Relaxed structures: Pm-3n V3Sb(111) on Pnma Pt2Ge3(100)

1 cell of V3Sb(111) on 2 of Pt2Ge3(100), with [1-10] along [010]; the film is strained by +3.4% and −0.9% in the plane and −0.8% along its normal. The learned potential PET-MAD placed the film on the substrate, for up to three pairs of terminations. DFT then relaxed up to 6 Å on each side of the interface, with the rest of the substrate held and the rest of the film rigid, and the same atoms of each slab alone.

The interface (24 Ge, 16 Pt, 9 Sb and 27 V atoms), relaxed in r2SCAN+rVV10:
76
Lattice="-6.8681 0 0 -3.4341 -6.2045 0 0 0 43.2" pbc="T T F"
Ge -7.721 -5.71 7.585
Ge -4.287 -5.71 7.585
Ge -6.005 -2.685 8.244
Ge -2.571 -2.685 8.244
Pt -9.438 -5.028 9.339
Pt -6.004 -5.028 9.339
Pt -4.287 -1.252 9.466
Pt -0.853 -1.252 9.466
Ge -7.723 -3.507 10.527
Ge -4.289 -3.507 10.527
Ge -6.004 -0.559 11.226
Ge -2.57 -0.559 11.226
Pt -6.01 -4.398 12.213
Pt -2.576 -4.398 12.213
Ge -6.01 -2.117 13.196
Ge -2.576 -2.117 13.196
Ge -7.727 -5.219 13.8
Ge -4.293 -5.219 13.8
Pt -4.293 -1.293 14.8
Pt -0.858 -1.293 14.8
Ge -7.727 -3.65 15.755
Ge -4.293 -3.65 15.755
Ge -6.01 -0.381 16.434
Ge -2.576 -0.381 16.434
Pt -6.01 -4.319 17.481
Pt -2.576 -4.319 17.481
Pt -7.694 -1.852 17.651
Pt -4.317 -1.914 17.718
Ge -7.758 -5.845 18.686
Ge -4.265 -5.774 18.873
Ge -2.529 -2.643 19.353
Ge -6.061 -2.517 19.435
Pt -6.214 -4.858 20.366
Pt -9.251 -4.952 20.521
Ge -2.318 -0.941 21.047
Ge -6.077 -1.06 21.486
Ge -4.377 -4.097 21.762
Ge -7.59 -4.165 22.356
Pt -3.893 -1.773 22.633
Pt -1.187 -1.833 23.039
V -5.721 -5.607 23.578
V -3.033 -4.164 23.793
V -5.799 -2.63 23.859
Sb -4.857 -0.039 24.474
V -7.457 -3.705 25.081
V -3.081 -2.177 25.095
V -0.632 -0.462 25.115
Sb -4.848 -4.178 25.823
V -9.128 -4.634 26.527
V -5.699 -1.661 26.456
V -3.059 -0.062 26.473
Sb -1.393 -2.118 27.215
V -3.998 -5.777 27.877
V -6.604 -4.203 27.897
V -3.984 -2.618 27.909
Sb -4.84 -0.074 28.569
V -2.244 -3.708 29.278
V -6.527 -2.141 29.289
V -2.244 -0.574 29.297
Sb -4.837 -4.211 29.989
V -3.981 -1.688 30.636
V -6.624 -0.083 30.65
V -7.404 -4.696 30.66
Sb -1.403 -2.164 31.399
V -5.658 -5.776 32.086
V -3.119 -4.239 32.105
V -5.665 -2.678 32.123
Sb -4.829 -0.092 32.61
V -7.494 -3.803 33.505
V -3.174 -2.075 33.503
V -0.463 -0.639 33.52
Sb -4.843 -4.257 34.305
V -9.039 -4.841 34.718
V -5.6 -1.564 34.693
V -3.228 -0.135 34.726
Sb -1.414 -2.175 35.636

The strained slab of Pm-3n V3Sb(111) alone (9 Sb and 27 V atoms), relaxed in r2SCAN+rVV10:
36
Lattice="-6.8681 0 0 -3.4341 -6.2045 0 0 0 25.6" pbc="T T F"
V -5.67 -5.355 6.891
V -3.334 -4.33 6.92
V -5.397 -2.764 6.922
Sb -4.819 -0.061 7.243
V -7.311 -3.657 8.125
V -3.137 -2.273 8.095
V -0.665 -0.431 8.146
Sb -4.828 -4.17 9.091
V -5.685 -1.605 9.434
V -3.085 -0.072 9.446
V -9.07 -4.707 9.461
Sb -1.396 -2.133 10.211
V -3.96 -5.833 10.944
V -6.643 -4.204 10.973
V -3.96 -2.582 10.99
Sb -4.828 -0.079 11.605
V -2.234 -3.718 12.307
V -6.516 -2.151 12.318
V -2.233 -0.583 12.326
Sb -4.826 -4.22 13.018
V -7.394 -4.706 13.689
V -3.971 -1.697 13.665
V -6.614 -0.092 13.679
Sb -1.393 -2.173 14.428
V -5.647 -5.785 15.115
V -3.109 -4.248 15.134
V -5.655 -2.687 15.152
Sb -4.819 -0.102 15.639
V -7.483 -3.812 16.534
V -3.164 -2.084 16.532
V -0.453 -0.648 16.549
Sb -4.833 -4.266 17.334
V -9.028 -4.851 17.747
V -5.589 -1.574 17.722
V -3.217 -0.144 17.755
Sb -1.404 -2.184 18.665

The interface (24 Ge, 16 Pt, 9 Sb and 27 V atoms), relaxed in r2SCAN+rVV10:
76
Lattice="-6.8681 0 0 -3.4341 -6.2045 0 0 0 43.2" pbc="T T F"
Pt -6.008 -4.299 7.573
Pt -2.574 -4.299 7.573
Ge -6.009 -2.01 8.227
Ge -2.575 -2.01 8.227
Ge -7.725 -5.22 8.929
Ge -4.291 -5.22 8.929
Pt -4.292 -1.295 9.899
Pt -0.858 -1.295 9.899
Ge -7.726 -3.652 10.875
Ge -4.292 -3.652 10.875
Ge -6.007 -0.4 11.566
Ge -2.573 -0.4 11.566
Pt -6.01 -4.319 12.594
Pt -2.576 -4.319 12.594
Pt -7.727 -1.886 12.814
Pt -4.293 -1.886 12.814
Ge -7.727 -5.824 13.861
Ge -4.293 -5.824 13.861
Ge -6.01 -2.555 14.54
Ge -2.576 -2.555 14.54
Pt -9.444 -4.912 15.494
Pt -6.01 -4.912 15.494
Ge -6.01 -0.985 16.495
Ge -2.576 -0.985 16.495
Ge -7.727 -4.088 17.099
Ge -4.293 -4.088 17.099
Pt -7.72 -1.793 18.06
Pt -4.299 -1.809 18.118
Ge -7.718 -5.653 19.047
Ge -4.237 -5.612 19.134
Ge -6.046 -2.861 19.641
Ge -2.599 -2.627 19.763
Pt -9.289 -4.829 20.814
Pt -0.77 -1.302 20.844
Pt -6.1 -5.027 20.873
Pt -4.568 -1.223 21.01
Ge -4.313 -3.575 21.854
Ge -7.282 -3.311 22.495
Ge -2.588 -1.067 22.59
Ge -6.487 -0.166 22.721
V -5.266 -5.066 23.748
V -2.597 -3.73 23.785
V -5.059 -2.015 23.813
Sb -7.742 -5.682 24.608
V -3.552 -6.192 25.131
V -6.868 -3.07 25.056
V -2.599 -1.634 25.062
Sb -4.323 -3.636 25.881
V -5.194 -1.126 26.516
V -5.948 -5.719 26.556
V -8.622 -4.095 26.56
Sb -0.89 -1.593 27.225
V -3.475 -5.25 27.911
V -6.089 -3.658 27.93
V -3.468 -2.085 27.951
Sb -7.759 -5.738 28.611
V -8.597 -3.174 29.311
V -6.011 -1.607 29.322
V -1.728 -0.039 29.33
Sb -4.321 -3.676 30.022
V -9.543 -5.753 30.683
V -6.889 -4.162 30.693
V -3.466 -1.153 30.669
Sb -7.756 -1.63 31.433
V -5.142 -5.242 32.119
V -2.604 -3.704 32.138
V -5.149 -2.143 32.156
Sb -7.748 -5.762 32.643
V -6.978 -3.268 33.539
V -2.659 -1.54 33.536
V -6.816 -0.104 33.553
Sb -4.328 -3.723 34.338
V -5.084 -1.03 34.726
V -6.146 -5.805 34.759
V -8.523 -4.307 34.751
Sb -7.767 -1.641 35.669
